Relaxed structures: Pmmn Ag3Sn(100) on Fm-3m K2S(111)

3 cells of Ag3Sn(100) on 4 of K2S(111), with [001] along [10-1]; the film is strained by +0.8% and −0.1% in the plane and −0.2% along its normal. The learned potential PET-MAD placed the film on the substrate, for up to three pairs of terminations. DFT then relaxed up to 6 Å on each side of the interface, with the rest of the substrate held and the rest of the film rigid, and the same atoms of each slab alone.

The interface (45 Ag, 40 K, 20 S and 15 Sn atoms), relaxed in r2SCAN+rVV10:
120
Lattice="5.2082 0 0 0 18.0416 0 0 0 46.08" pbc="T T F"
K 2.608 1.509 7.103
K 0.004 6.019 7.103
K 2.608 10.53 7.103
K 0.004 15.04 7.103
S 0.006 3.012 8.155
S 2.61 7.523 8.155
S 0.006 12.033 8.155
S 2.61 16.544 8.155
K 0.011 0.009 9.236
K 2.615 4.52 9.236
K 0.011 9.03 9.236
K 2.615 13.54 9.236
K 5.204 3.005 11.356
K 2.6 7.516 11.356
K 5.204 12.026 11.356
K 2.6 16.536 11.356
S 0 0 12.398
S 2.604 4.51 12.398
S 0 9.021 12.398
S 2.604 13.531 12.398
K 2.604 1.503 13.461
K 0 6.014 13.461
K 2.604 10.524 13.461
K 0 15.035 13.461
K 0 0 15.587
K 2.604 4.51 15.587
K 0 9.021 15.587
K 2.604 13.531 15.587
S 2.604 1.503 16.65
S 0 6.014 16.65
S 2.604 10.524 16.65
S 0 15.035 16.65
K 0 3.007 17.713
K 2.604 7.517 17.713
K 0 12.028 17.713
K 2.604 16.538 17.713
K 2.604 1.503 19.84
K 0 6.014 19.84
K 2.604 10.524 19.84
K 0 15.035 19.84
S 0 3.007 20.903
S 2.604 7.517 20.903
S 0 12.028 20.903
S 2.604 16.538 20.903
K 2.606 4.543 21.856
K 0.003 9.015 21.929
K 2.604 13.519 21.932
K 0.001 18.019 21.984
K 0.007 11.971 24.045
K 0.01 3.059 24.055
K 2.616 7.575 24.067
K 2.612 16.494 24.353
S 2.616 4.537 24.932
S 2.612 13.498 25.049
S 0.013 9.037 25.081
S 0.012 18.021 25.608
K 0.018 6.055 25.967
K 2.619 10.499 26.189
K 2.613 1.832 26.273
K 0.009 14.658 26.262
Sn 5.176 17.947 28.263
Ag 5.2 8.919 29.135
Sn 5.157 11.944 29.127
Ag 2.519 13.436 29.128
Ag 2.543 16.513 29.125
Ag 5.175 2.76 29.19
Ag 2.502 4.408 29.167
Ag 2.524 7.392 29.232
Ag 2.496 1.297 29.325
Sn 5.138 5.867 29.275
Ag 2.528 10.456 29.37
Ag 5.199 15.13 29.352
Sn 3.342 14.991 31.541
Ag 0.778 1.377 31.643
Sn 3.379 2.866 31.556
Ag 0.802 4.388 31.614
Ag 3.372 5.88 31.631
Ag 0.794 7.393 31.622
Sn 3.392 8.908 31.6
Ag 0.761 10.474 31.626
Ag 3.4 12 31.628
Ag 0.803 13.43 31.582
Ag 0.821 16.527 31.649
Ag 3.393 17.927 31.646
Ag 2.517 1.415 34.016
Ag 5.182 2.913 34.016
Ag 2.523 4.41 34.017
Sn 5.148 5.92 34.016
Ag 2.517 7.429 34.016
Ag 5.182 8.926 34.016
Ag 2.523 10.424 34.017
Sn 5.148 11.934 34.016
Ag 2.517 13.443 34.016
Ag 5.182 14.94 34.016
Ag 2.523 16.438 34.017
Sn 5.148 17.948 34.016
Ag 0.797 1.366 36.414
Sn 3.384 2.914 36.398
Ag 0.796 4.462 36.415
Ag 3.423 5.922 36.402
Ag 0.797 7.38 36.414
Sn 3.384 8.928 36.398
Ag 0.796 10.476 36.415
Ag 3.423 11.936 36.402
Ag 0.797 13.393 36.414
Sn 3.384 14.942 36.398
Ag 0.796 16.489 36.415
Ag 3.423 17.95 36.402
Ag 2.544 1.387 38.74
Ag 2.548 4.442 38.739
Ag 2.544 7.401 38.74
Ag 2.548 10.456 38.739
Ag 2.544 13.414 38.74
Ag 2.548 16.47 38.739
Ag 5.198 2.913 38.756
Ag 5.198 8.927 38.756
Ag 5.198 14.941 38.756
Sn 5.184 5.923 39
Sn 5.184 11.937 39
Sn 5.184 17.951 39

The strained slab of Pmmn Ag3Sn(100) alone (45 Ag and 15 Sn atoms), relaxed in r2SCAN+rVV10:
60
Lattice="5.2082 0 0 0 18.0416 0 0 0 23.04" pbc="T T F"
Sn 5.176 5.92 6.591
Sn 5.172 11.933 6.592
Sn 5.174 17.948 6.592
Ag 2.547 1.38 6.753
Ag 5.208 2.913 6.766
Ag 2.55 4.447 6.753
Ag 2.549 7.395 6.752
Ag 5.204 8.925 6.766
Ag 2.544 10.458 6.753
Ag 2.545 13.406 6.752
Ag 5.206 14.94 6.766
Ag 2.547 16.474 6.753
Ag 0.8 1.366 9.119
Sn 3.371 2.913 9.102
Ag 0.801 4.459 9.12
Ag 3.415 5.921 9.133
Ag 0.8 7.38 9.119
Sn 3.37 8.927 9.103
Ag 0.797 10.472 9.12
Ag 3.413 11.934 9.133
Ag 0.797 13.393 9.119
Sn 3.369 14.94 9.102
Ag 0.799 16.487 9.12
Ag 3.415 17.948 9.133
Ag 2.519 1.415 11.518
Ag 5.184 2.913 11.519
Ag 2.525 4.41 11.52
Sn 5.15 5.92 11.519
Ag 2.519 7.429 11.518
Ag 5.184 8.926 11.519
Ag 2.525 10.424 11.52
Sn 5.15 11.934 11.519
Ag 2.519 13.443 11.518
Ag 5.184 14.94 11.519
Ag 2.525 16.438 11.52
Sn 5.15 17.948 11.519
Ag 0.799 1.366 13.917
Sn 3.386 2.914 13.9
Ag 0.798 4.462 13.918
Ag 3.425 5.922 13.904
Ag 0.799 7.38 13.917
Sn 3.386 8.928 13.9
Ag 0.798 10.476 13.918
Ag 3.425 11.936 13.904
Ag 0.799 13.393 13.917
Sn 3.386 14.942 13.9
Ag 0.798 16.489 13.918
Ag 3.425 17.95 13.904
Ag 2.546 1.387 16.243
Ag 2.55 4.442 16.242
Ag 2.546 7.401 16.243
Ag 2.55 10.456 16.242
Ag 2.546 13.414 16.243
Ag 2.55 16.47 16.242
Ag 5.199 2.913 16.258
Ag 5.199 8.927 16.258
Ag 5.199 14.941 16.258
Sn 5.186 5.923 16.503
Sn 5.186 11.937 16.503
Sn 5.186 17.951 16.503
